Relaxed structures from a DFT study of interstitial Ru in Ru2Si (Pnma)

They can include metastable forms and reference structures, such as a clean host or a free molecule. Learned potentials proposed many of the starting structures, and made any amorphous part.

A periodic cell (64 Ru and 32 Si atoms), relaxed in r2SCAN:
96
Lattice="0 -8.0107 7.3918 0 8.0107 7.3918 -10.5297 0 7.3918" pbc="T T T"
Si -1.055 1.001 2.974
Ru -1.753 -1.001 4.18
Ru -1.753 3.004 4.18
Si -4.21 -1.001 4.418
Ru -0.074 -3.004 5.265
Ru -5.339 1.001 5.265
Ru -0.074 1.001 5.265
Ru -0.074 5.007 5.265
Ru -2.707 -3.004 5.822
Ru -2.707 1.001 5.822
Si -1.577 -5.007 6.67
Si -6.842 -1.001 6.67
Si -1.577 -1.001 6.67
Si -1.577 3.004 6.67
Ru -4.386 -1.001 6.908
Ru -4.386 3.004 6.908
Ru -0.879 -7.009 7.876
Ru -6.144 -3.004 7.876
Ru -0.879 -3.004 7.876
Ru -6.144 1.001 7.876
Ru -0.879 1.001 7.876
Ru -0.879 5.007 7.876
Si -3.688 -3.004 8.114
Si -8.953 1.001 8.114
Si -3.688 1.001 8.114
Si -3.688 5.007 8.114
Ru -2.558 -5.007 8.961
Ru -7.823 -1.001 8.961
Ru -2.558 -1.001 8.961
Ru -7.823 3.004 8.961
Ru -2.558 3.004 8.961
Ru -2.558 7.009 8.961
Ru -5.191 -5.007 9.518
Ru -10.455 -1.001 9.518
Ru -5.191 -1.001 9.518
Ru -5.191 3.004 9.518
Si -6.32 -3.004 10.366
Si -1.055 -3.004 10.366
Si -6.32 1.001 10.366
Si -1.055 1.001 10.366
Si -6.32 5.007 10.366
Si -1.055 5.007 10.366
Ru -3.512 -7.009 10.604
Ru -8.777 -3.004 10.604
Ru -3.512 -3.004 10.604
Ru -8.777 1.001 10.604
Ru -3.512 1.001 10.604
Ru -3.512 5.007 10.604
Ru -7.018 -5.007 11.572
Ru -7.018 -1.001 11.572
Ru -1.753 -1.001 11.572
Ru -7.018 3.004 11.572
Ru -1.753 3.004 11.572
Ru -7.018 7.009 11.572
Si -9.475 -5.007 11.81
Si -4.21 -5.007 11.81
Si -9.475 -1.001 11.81
Si -4.21 -1.001 11.81
Si -9.475 3.004 11.81
Si -4.21 3.004 11.81
Ru -5.339 -3.004 12.657
Ru -5.339 1.001 12.657
Ru -0.074 1.001 12.657
Ru -5.339 5.007 12.657
Ru -7.972 -7.009 13.214
Ru -7.972 -3.004 13.214
Ru -2.707 -3.004 13.214
Ru -7.972 1.001 13.214
Ru -2.707 1.001 13.214
Ru -7.972 5.007 13.214
Si -6.842 -5.007 14.061
Si -6.842 -1.001 14.061
Si -1.577 -1.001 14.061
Si -6.842 3.004 14.061
Ru -9.651 -5.007 14.3
Ru -9.651 -1.001 14.3
Ru -4.386 -1.001 14.3
Ru -9.651 3.004 14.3
Ru -4.386 3.004 14.3
Ru -9.651 7.009 14.3
Ru -6.144 -3.004 15.268
Ru -6.144 1.001 15.268
Si -8.953 -3.004 15.506
Si -8.953 1.001 15.506
Si -3.688 1.001 15.506
Si -8.953 5.007 15.506
Ru -7.823 -1.001 16.353
Ru -7.823 3.004 16.353
Ru -10.455 -5.007 16.91
Ru -10.455 -1.001 16.91
Ru -5.191 -1.001 16.91
Ru -10.455 3.004 16.91
Si -6.32 1.001 17.757
Ru -8.777 -3.004 17.995
Ru -8.777 1.001 17.995
Si -9.475 -1.001 19.202

A periodic cell (65 Ru and 32 Si atoms), relaxed in r2SCAN:
97
Lattice="0 -8.0107 7.3918 0 8.0107 7.3918 -10.5297 0 7.3918" pbc="T T T"
Si -1.074 0.963 2.932
Ru -1.741 -0.992 4.163
Ru -1.757 2.888 4.159
Si -4.191 -0.994 4.433
Ru -0.046 -3.004 5.23
Ru -5.361 0.965 5.274
Ru -0.076 1.018 5.259
Ru -0.186 5.007 5.356
Ru -2.671 -3.004 5.786
Ru -2.723 1.005 5.835
Si -1.547 -5.01 6.629
Si -1.546 -0.999 6.629
Si -6.796 -1.013 6.67
Si -1.439 2.936 6.668
Ru -4.36 -0.985 6.912
Ru -4.47 3.002 6.906
Ru -2.589 5.003 6.957
Ru -0.846 -3.004 7.803
Ru -0.878 -6.985 7.871
Ru -6.089 -3.004 7.915
Si -3.6 -3.004 7.935
Ru -6.146 1.028 7.872
Ru -0.876 0.975 7.87
Si -8.965 0.989 8.117
Si -3.702 1.02 8.109
Ru -0.473 5.007 8.143
Si -4.202 5.006 8.499
Ru -2.547 3.048 8.919
Ru -2.547 6.961 8.918
Ru -2.488 -4.928 8.972
Ru -2.488 -1.081 8.972
Ru -7.774 -0.942 8.979
Ru -7.843 2.954 8.972
Ru -5.186 -5.101 9.506
Ru -10.403 -0.929 9.519
Ru -5.186 -0.91 9.506
Ru -5.214 3.022 9.548
Ru -1.154 -3.004 10.241
Ru -3.851 -3.006 10.321
Si -1.071 1.043 10.32
Si -6.378 -3.005 10.388
Si -6.348 1.018 10.389
Si -6.403 5.006 10.399
Si -1.045 5.007 10.43
Ru -8.805 -3.004 10.496
Ru -3.507 -7.043 10.554
Ru -8.774 1.017 10.643
Ru -3.507 1.033 10.554
Ru -3.47 5.006 10.675
Ru -1.752 -0.879 11.546
Ru -7 -5.005 11.577
Ru -7 -1.004 11.577
Ru -7.075 3.016 11.581
Ru -1.74 2.995 11.555
Ru -7.075 6.996 11.581
Si -4.278 -5.098 11.793
Si -9.457 -4.994 11.801
Si -9.457 -1.014 11.801
Si -4.277 -0.911 11.791
Si -4.191 2.996 11.825
Si -9.544 3.052 11.801
Si -2.641 -2.996 12.175
Ru -5.246 -3.005 12.698
Ru -5.36 1.036 12.666
Ru -0.075 0.987 12.651
Ru -5.342 5.006 12.654
Ru -7.973 -3.005 13.132
Ru -7.98 -7.024 13.213
Ru -7.979 1.015 13.212
Ru -2.723 0.996 13.227
Ru -7.953 5.007 13.174
Si -6.908 -5.02 14.046
Si -6.907 -0.989 14.046
Si -1.443 -0.937 14.058
Si -6.795 3.015 14.061
Ru -9.623 -5.017 14.266
Ru -9.623 -0.991 14.265
Ru -4.468 -1.001 14.297
Ru -9.573 3.019 14.295
Ru -4.359 2.986 14.304
Ru -9.575 6.994 14.296
Ru -6.394 -3.004 15.29
Ru -6.146 0.973 15.262
Si -8.611 5.006 15.433
Si -8.959 -3.004 15.48
Si -8.963 1.013 15.508
Si -3.701 0.981 15.5
Ru -7.842 -0.952 16.363
Ru -7.773 2.944 16.371
Ru -10.434 -5.073 16.876
Ru -5.214 -1.02 16.939
Ru -10.433 -0.936 16.875
Ru -10.401 2.933 16.91
Si -6.348 0.983 17.781
Ru -8.875 -3.004 17.977
Ru -8.775 0.986 18.035
Si -9.544 -1.048 19.193

A periodic cell (65 Ru and 32 Si atoms), relaxed in r2SCAN:
97
Lattice="0 -8.0107 7.3918 0 8.0107 7.3918 -10.5297 0 7.3918" pbc="T T T"
Si -1.095 0.977 2.955
Ru -1.763 -1.002 4.173
Ru -1.67 2.934 4.222
Si -4.191 -1.002 4.54
Ru -0.099 -2.958 5.31
Ru -5.373 0.955 5.289
Ru -0.099 0.953 5.31
Ru -0.055 5.014 5.299
Ru -2.724 -2.979 5.806
Ru -2.724 0.974 5.806
Si -6.803 -1.002 6.636
Si -1.574 -4.994 6.697
Si -1.591 -1.002 6.688
Si -1.574 2.989 6.697
Ru -4.401 3.045 6.888
Ru -4.401 -1.002 7.101
Ru -6.226 -3.119 7.747
Ru -6.225 1.115 7.748
Ru -0.825 -7.007 7.88
Ru -0.92 -3.001 7.906
Ru -0.92 0.997 7.906
Ru -0.825 5.002 7.88
Si -3.545 -3.128 8.057
Si -8.893 1.015 8.073
Si -3.545 1.124 8.057
Si -3.744 5.029 8.143
Ru -7.774 -1.002 8.927
Ru -2.526 -5.09 8.984
Ru -2.527 -1.002 9.03
Ru -7.825 3.028 8.955
Ru -2.526 3.085 8.984
Ru -2.548 7.008 8.956
Ru -5.176 -5.007 9.53
Ru -10.449 -1.002 9.509
Ru -5.176 3.003 9.53
Ru -5.051 -2.135 9.689
Ru -5.051 0.131 9.691
Si -6.292 5.025 10.322
Si -1.095 5.029 10.347
Si -6.772 -3.278 10.432
Si -0.84 -3.014 10.407
Si -0.839 1.01 10.407
Si -6.772 1.274 10.431
Ru -3.534 -7.037 10.609
Ru -8.998 -3 10.562
Ru -8.998 0.995 10.562
Ru -3.534 5.032 10.609
Ru -3.191 -3.158 10.717
Ru -3.191 1.153 10.717
Ru -6.999 -1.002 11.43
Ru -7.024 7.008 11.535
Ru -7.079 -5.156 11.629
Ru -1.668 -1.002 11.613
Ru -1.67 3.072 11.614
Ru -7.079 3.151 11.629
Si -4.204 -5.071 11.842
Si -9.537 -5.014 11.819
Si -4.059 -1.003 11.846
Si -9.537 3.01 11.819
Si -4.204 3.066 11.842
Si -9.425 -1.002 11.872
Ru -5.339 -2.976 12.53
Ru -5.339 0.971 12.53
Ru -0.055 0.992 12.691
Ru -5.373 5.051 12.681
Ru -7.993 -2.942 13.149
Ru -7.993 0.937 13.149
Ru -8.009 -7.077 13.19
Ru -2.692 -3.01 13.246
Ru -2.692 1.005 13.246
Ru -8.009 5.072 13.19
Si -6.903 -4.924 14.021
Si -6.827 -1.002 13.989
Si -6.903 2.919 14.021
Si -1.585 -1.002 14.094
Ru -9.636 -4.987 14.287
Ru -9.673 -1.002 14.318
Ru -4.389 -1.002 14.269
Ru -9.636 2.982 14.287
Ru -4.401 2.961 14.28
Ru -9.678 7.008 14.334
Ru -6.156 -2.996 15.222
Ru -6.156 0.991 15.222
Si -8.951 -2.986 15.466
Si -8.951 0.981 15.466
Si -3.744 0.977 15.535
Si -8.893 4.991 15.465
Ru -7.802 -1.002 16.331
Ru -7.825 2.978 16.347
Ru -10.446 -5.009 16.89
Ru -10.43 -1.002 16.902
Ru -5.165 -1.002 16.906
Ru -10.445 3.004 16.89
Si -6.292 0.981 17.713
Ru -8.79 -2.992 17.966
Ru -8.79 0.987 17.966
Si -9.452 -1.002 19.222

A periodic cell (65 Ru and 32 Si atoms), relaxed in r2SCAN:
97
Lattice="0 -8.0107 7.3918 0 8.0107 7.3918 -10.5297 0 7.3918" pbc="T T T"
Si -1.429 0.978 2.684
Ru -1.867 -1.04 4.152
Ru -1.772 2.953 4.232
Si -4.31 -0.996 4.425
Ru -0.005 0.777 4.499
Ru -0.092 -3.002 5.253
Ru -5.374 0.983 5.318
Ru -0.116 4.906 5.267
Ru -2.715 -2.991 5.832
Ru -2.741 0.956 5.791
Ru -0.111 2.177 6.382
Si -1.568 -5.01 6.656
Si -1.66 -1.024 6.668
Si -6.787 -0.914 6.695
Si -2.121 3.101 6.776
Ru -4.388 -1.03 6.9
Ru -4.481 3.005 6.924
Ru -0.86 -7.017 7.82
Ru -6.234 -3.036 7.794
Ru -0.911 4.979 7.846
Ru -0.854 -3.043 7.875
Ru -6.195 1.037 7.967
Si -3.81 -3.039 8.141
Si -8.956 1.008 8.089
Si -3.761 0.984 8.088
Si -3.763 5.019 8.127
Ru -1.272 0.937 8.171
Ru -2.545 6.973 8.944
Ru -2.516 -4.999 8.996
Ru -2.577 -1.182 8.979
Ru -7.774 -1.03 8.97
Ru -7.855 3.089 8.974
Ru -2.629 3.104 9.053
Ru -5.143 -4.931 9.516
Ru -5.157 -1.049 9.486
Ru -10.442 -1.005 9.561
Ru -5.201 3.034 9.553
Si -1.06 -3.052 10.348
Si -6.29 -2.998 10.337
Si -1.066 4.992 10.334
Ru -8.515 0.983 10.446
Si -6.119 1.036 10.444
Si -6.37 4.975 10.371
Ru -3.418 0.967 10.514
Si -0.932 1.024 10.505
Ru -3.709 -7.021 10.552
Ru -8.7 -3.088 10.609
Ru -3.505 -3.051 10.645
Ru -3.527 5.025 10.645
Ru -6.99 -4.98 11.65
Ru -6.909 -0.98 11.568
Ru -1.706 -1.032 11.561
Ru -1.689 3.021 11.56
Si -9.422 3.037 11.69
Ru -7.062 3.015 11.661
Si -9.506 -5.014 11.776
Si -4.243 -5.027 11.846
Si -9.261 -1.158 11.803
Si -4.175 -0.992 11.769
Si -4.123 2.961 11.782
Ru -5.355 4.976 12.638
Ru -5.36 -2.985 12.658
Ru -5.284 1.013 12.675
Ru -0.041 1.008 12.686
Ru -8 5.375 13.033
Ru -7.975 -7.023 13.223
Ru -7.994 -2.918 13.241
Ru -2.772 -2.934 13.179
Ru -2.665 0.978 13.168
Ru -7.949 0.932 13.25
Si -1.559 -1.015 14.042
Si -6.497 2.874 13.998
Si -6.964 -5.005 14.107
Si -6.755 -0.989 14.056
Ru -9.83 -0.808 14.199
Ru -8.724 3.418 14.211
Ru -9.623 -4.972 14.308
Ru -4.349 -0.993 14.265
Ru -4.222 2.991 14.283
Ru -9.656 7.014 14.318
Ru -6.17 -3.004 15.266
Ru -5.997 0.967 15.312
Si -8.998 -2.847 15.442
Si -3.567 0.985 15.459
Si -9.13 1.085 15.576
Si -9.076 5.125 15.712
Ru -7.844 -0.896 16.263
Ru -7.682 2.855 16.444
Ru -10.401 3.005 16.783
Ru -10.451 -5.084 16.93
Ru -5.194 -1.08 16.877
Ru -10.47 -1.009 16.883
Si -6.305 1.081 17.748
Ru -8.793 -2.955 17.923
Ru -8.773 0.987 18.027
Ru -6.993 -0.924 18.828
Si -9.553 -1.02 19.195

A periodic cell (65 Ru and 32 Si atoms), relaxed in r2SCAN:
97
Lattice="0 -8.0107 7.3918 0 8.0107 7.3918 -10.5297 0 7.3918" pbc="T T T"
Si -1.062 1.008 2.964
Ru -1.773 -0.999 4.175
Ru -1.648 3.027 4.169
Si -4.218 -0.989 4.425
Ru -5.341 1.06 5.243
Ru -0.077 0.973 5.256
Ru 0.001 5.008 5.339
Ru -0.146 -3.003 5.356
Ru -2.718 -3.003 5.806
Ru -2.703 1.036 5.832
Si -1.567 -4.988 6.641
Si -1.567 -1.019 6.641
Si -6.787 -1.012 6.651
Si -1.582 3.032 6.66
Ru -4.35 -0.965 6.89
Ru -4.416 3.025 6.927
Ru -0.851 -7.02 7.836
Ru -6.183 1.026 7.824
Ru -0.851 1.014 7.836
Ru -6.004 -3.003 7.87
Ru -0.919 5.007 7.895
Si -3.612 -3.003 8.047
Ru -0.945 -3.003 7.994
Si -8.943 1.041 8.066
Si -3.749 1.052 8.125
Si -3.701 5.008 8.113
Ru -2.504 -5.132 8.923
Ru -7.848 -0.984 8.896
Ru -2.504 -0.875 8.923
Ru -7.796 2.98 8.964
Ru -2.561 2.996 8.957
Ru -2.561 7.019 8.957
Ru -5.134 -5.212 9.459
Ru -10.488 -0.948 9.511
Ru -5.135 -0.794 9.459
Ru -5.184 2.95 9.548
Si -7.078 -3.003 9.87
Ru -2.824 -3.004 10.325
Si -0.5 -3.003 10.441
Si -6.373 1.01 10.386
Si -1.062 0.996 10.356
Si -1.123 5.007 10.375
Si -6.199 5.008 10.455
Ru -3.479 -7.004 10.628
Ru -9.137 -3.003 10.611
Ru -8.772 0.963 10.584
Ru -3.479 0.997 10.629
Ru -3.539 5.007 10.588
Ru -5.056 -3.004 10.702
Ru -7.019 -4.921 11.491
Ru -7.019 -1.085 11.491
Ru -1.648 -1.023 11.561
Ru -7.009 3.002 11.595
Ru -1.773 3.003 11.567
Ru -7.009 7.013 11.595
Si -9.441 2.983 11.818
Si -4.218 2.994 11.817
Si -9.457 -5.017 11.864
Si -4.073 -4.993 11.879
Si -9.457 -0.99 11.864
Si -4.074 -1.014 11.879
Ru -5.341 0.944 12.635
Ru -0.077 1.031 12.647
Ru -5.315 5.008 12.679
Ru -5.421 -3.004 12.969
Ru -7.976 -6.973 13.174
Ru -8.033 -3.003 13.242
Ru -2.726 -3.003 13.16
Ru -7.976 0.967 13.174
Ru -2.703 0.968 13.223
Ru -7.941 5.007 13.26
Si -6.877 -4.979 14.022
Si -6.877 -1.028 14.022
Si -6.787 3.017 14.043
Si -1.582 -1.028 14.051
Ru -9.666 -4.977 14.313
Ru -9.666 -1.03 14.313
Ru -4.417 -1.021 14.319
Ru -9.671 2.974 14.277
Ru -4.349 2.969 14.282
Ru -9.671 7.041 14.278
Ru -6.183 0.978 15.216
Ru -6.21 -3.003 15.431
Si -8.971 -3.003 15.547
Si -8.943 0.963 15.457
Si -3.748 0.952 15.517
Si -9.045 5.008 15.452
Ru -7.848 2.988 16.288
Ru -7.796 -0.976 16.356
Ru -10.378 -5.091 16.891
Ru -10.379 -0.915 16.891
Ru -5.184 -0.946 16.94
Ru -10.488 2.952 16.902
Si -6.373 0.995 17.777
Ru -8.675 -3.003 18.021
Ru -8.772 1.041 17.976
Si -9.441 -0.979 19.209

A periodic cell (65 Ru and 32 Si atoms), relaxed in r2SCAN:
97
Lattice="0 -8.0107 7.3918 0 8.0107 7.3918 -10.5297 0 7.3918" pbc="T T T"
Si -1.084 0.985 2.992
Si -4.326 -1.005 4.228
Ru -1.824 -1.004 4.22
Ru -1.742 3.057 4.151
Ru -0.11 -3.061 5.283
Ru -5.341 0.984 5.275
Ru -0.11 1.052 5.283
Ru -0.066 4.975 5.278
Ru -2.689 -3.18 5.778
Ru -2.689 1.171 5.778
Ru -3.745 -1.005 6.48
Si -1.396 -1.005 6.642
Si -1.524 -5.049 6.699
Si -7.017 -1.004 6.656
Si -1.524 3.039 6.699
Ru -4.409 3.024 6.911
Ru -0.851 -7.024 7.899
Ru -6.25 -3.114 7.853
Ru -0.871 -3.005 7.868
Ru -0.871 0.995 7.868
Ru -6.251 1.106 7.854
Ru -0.852 5.015 7.899
Si -3.621 -3.069 8.088
Si -8.93 0.976 8.122
Si -3.622 1.06 8.088
Si -3.702 4.995 8.134
Ru -5.149 -1.004 8.343
Ru -2.541 -5.006 8.968
Ru -2.562 -1.005 8.969
Ru -7.835 3.01 8.959
Ru -2.541 2.996 8.968
Ru -2.567 7.006 8.969
Ru -7.792 -1.005 9.083
Ru -5.191 -4.979 9.53
Ru -10.486 -1.005 9.479
Ru -5.191 2.971 9.53
Si -1.018 -2.991 10.322
Si -1.018 0.982 10.322
Si -6.462 -3.059 10.352
Si -6.462 1.05 10.352
Si -6.311 5.006 10.374
Si -1.084 5.017 10.384
Ru -3.514 -6.986 10.587
Ru -8.853 -3.003 10.607
Ru -3.46 -3.012 10.617
Ru -5.302 -1.005 10.634
Ru -8.853 0.995 10.607
Ru -3.46 1.003 10.617
Ru -3.514 4.977 10.587
Ru -1.742 2.944 11.543
Ru -7.038 -5.033 11.56
Ru -1.528 -1.005 11.586
Ru -7.038 3.024 11.56
Ru -7.019 7.006 11.59
Si -9.796 -1.004 11.731
Si -9.474 -5.019 11.823
Si -4.217 -5.01 11.83
Si -9.474 3.01 11.823
Si -4.217 3.001 11.83
Ru -7.392 -1.004 11.851
Si -3.723 -1.005 12.211
Ru -5.363 -2.977 12.636
Ru -5.363 0.968 12.637
Ru -0.067 1.026 12.67
Ru -5.341 5.018 12.667
Ru -7.99 -6.981 13.202
Ru -8.015 -3.085 13.224
Ru -2.704 -3.006 13.247
Ru -2.704 0.997 13.247
Ru -8.015 1.076 13.223
Ru -7.99 4.973 13.202
Si -6.819 -4.966 13.995
Si -6.819 2.957 13.995
Si -1.54 -1.004 14.101
Ru -9.543 -1.004 14.197
Si -6.86 -1.004 14.158
Ru -9.65 -5.021 14.332
Ru -9.65 3.012 14.332
Ru -4.409 2.978 14.303
Ru -9.602 7.006 14.3
Ru -4.436 -1.004 14.382
Ru -6.162 -3.019 15.275
Ru -6.162 1.01 15.275
Si -8.957 -2.988 15.516
Si -8.957 0.979 15.516
Si -3.702 1.007 15.526
Si -8.931 5.026 15.514
Ru -7.828 -1.004 16.385
Ru -7.835 2.992 16.35
Ru -10.424 -1.004 16.836
Ru -10.45 -5.007 16.918
Ru -5.226 -1.004 16.885
Ru -10.45 2.998 16.918
Si -6.311 0.996 17.766
Ru -8.782 -3.004 17.991
Ru -8.782 0.996 17.991
Si -9.47 -1.004 19.177

A periodic cell (65 Ru and 32 Si atoms), relaxed in r2SCAN:
97
Lattice="0 -8.0107 7.3918 0 8.0107 7.3918 -10.5297 0 7.3918" pbc="T T T"
Si -1.541 0.998 2.573
Ru -1.803 -1.009 4.167
Ru -1.803 3.006 4.167
Si -4.246 -0.988 4.463
Ru -0.073 -2.977 5.255
Ru -5.369 0.999 5.341
Ru -0.073 4.973 5.255
Ru -2.722 -3.002 5.817
Ru -2.702 0.998 5.816
Ru -0.114 1.001 6.441
Si -1.562 -5.001 6.65
Si -1.642 -1.066 6.696
Si -6.836 -0.985 6.66
Si -1.643 3.063 6.696
Ru -4.393 -1.001 6.917
Ru -4.392 2.998 6.917
Ru -0.827 -7.012 7.795
Ru -6.143 -3.017 7.844
Ru -0.855 -3.03 7.873
Ru -0.855 5.026 7.873
Si -8.933 0.999 8.018
Ru -6.251 0.999 7.98
Si -3.739 -3.045 8.086
Si -3.867 0.999 8.143
Si -3.739 5.042 8.086
Ru -1.518 0.998 8.304
Ru -2.56 -5.011 8.929
Ru -2.559 7.008 8.929
Ru -2.575 -1.177 9.006
Ru -7.777 -1.082 8.954
Ru -7.778 3.08 8.953
Ru -2.575 3.174 9.007
Ru -5.197 -4.981 9.507
Ru -5.153 -1.058 9.502
Ru -10.431 -0.974 9.54
Ru -5.154 3.055 9.502
Si -1.046 -3.007 10.347
Ru -8.401 0.999 10.325
Si -1.046 5.004 10.347
Si -6.319 -3.016 10.353
Si -5.997 0.999 10.445
Si -6.319 5.013 10.354
Ru -3.736 -7.012 10.591
Ru -3.521 -3.063 10.633
Ru -8.755 -3.03 10.617
Ru -3.439 0.998 10.565
Si -0.938 0.999 10.557
Ru -3.521 5.06 10.633
Ru -10.491 0.998 11.541
Ru -7.011 -5.012 11.577
Ru -6.94 -1 11.569
Ru -1.749 -1.031 11.589
Ru -6.94 2.998 11.569
Ru -1.75 3.028 11.589
Ru -7.011 7.009 11.577
Si -9.482 -5.011 11.803
Si -9.332 -1.056 11.824
Si -4.179 -0.991 11.793
Si -4.179 2.988 11.793
Si -9.331 3.053 11.824
Si -4.246 -5.026 11.854
Ru -5.343 -3.009 12.65
Ru -5.343 5.006 12.65
Ru -5.306 0.999 12.698
Ru -0.037 0.999 12.683
Ru -8.001 0.999 13.094
Ru -7.965 -7.012 13.184
Ru -7.959 -3.016 13.218
Ru -2.722 -3.011 13.209
Ru -2.696 0.998 13.207
Ru -7.958 5.013 13.218
Si -1.56 -1.012 14.042
Si -6.836 -5.029 14.052
Si -6.863 -0.981 14.055
Si -6.863 2.979 14.055
Ru -9.631 -4.997 14.294
Ru -9.543 -1.111 14.322
Ru -4.412 -0.993 14.278
Ru -4.411 2.99 14.278
Ru -9.542 3.109 14.323
Ru -9.63 6.994 14.293
Ru -6.143 -2.996 15.236
Ru -6.191 0.999 15.268
Si -8.777 0.999 15.52
Si -3.723 0.998 15.467
Si -8.975 -3.05 15.573
Si -8.974 5.048 15.574
Ru -7.803 -1.035 16.366
Ru -7.803 3.032 16.366
Ru -10.431 -5.04 16.932
Ru -10.453 -0.99 16.901
Ru -5.197 -1.032 16.898
Ru -10.452 2.987 16.901
Si -6.323 0.999 17.783
Ru -8.755 -2.984 18.009
Ru -8.774 0.999 17.978
Si -9.482 -1.002 19.194
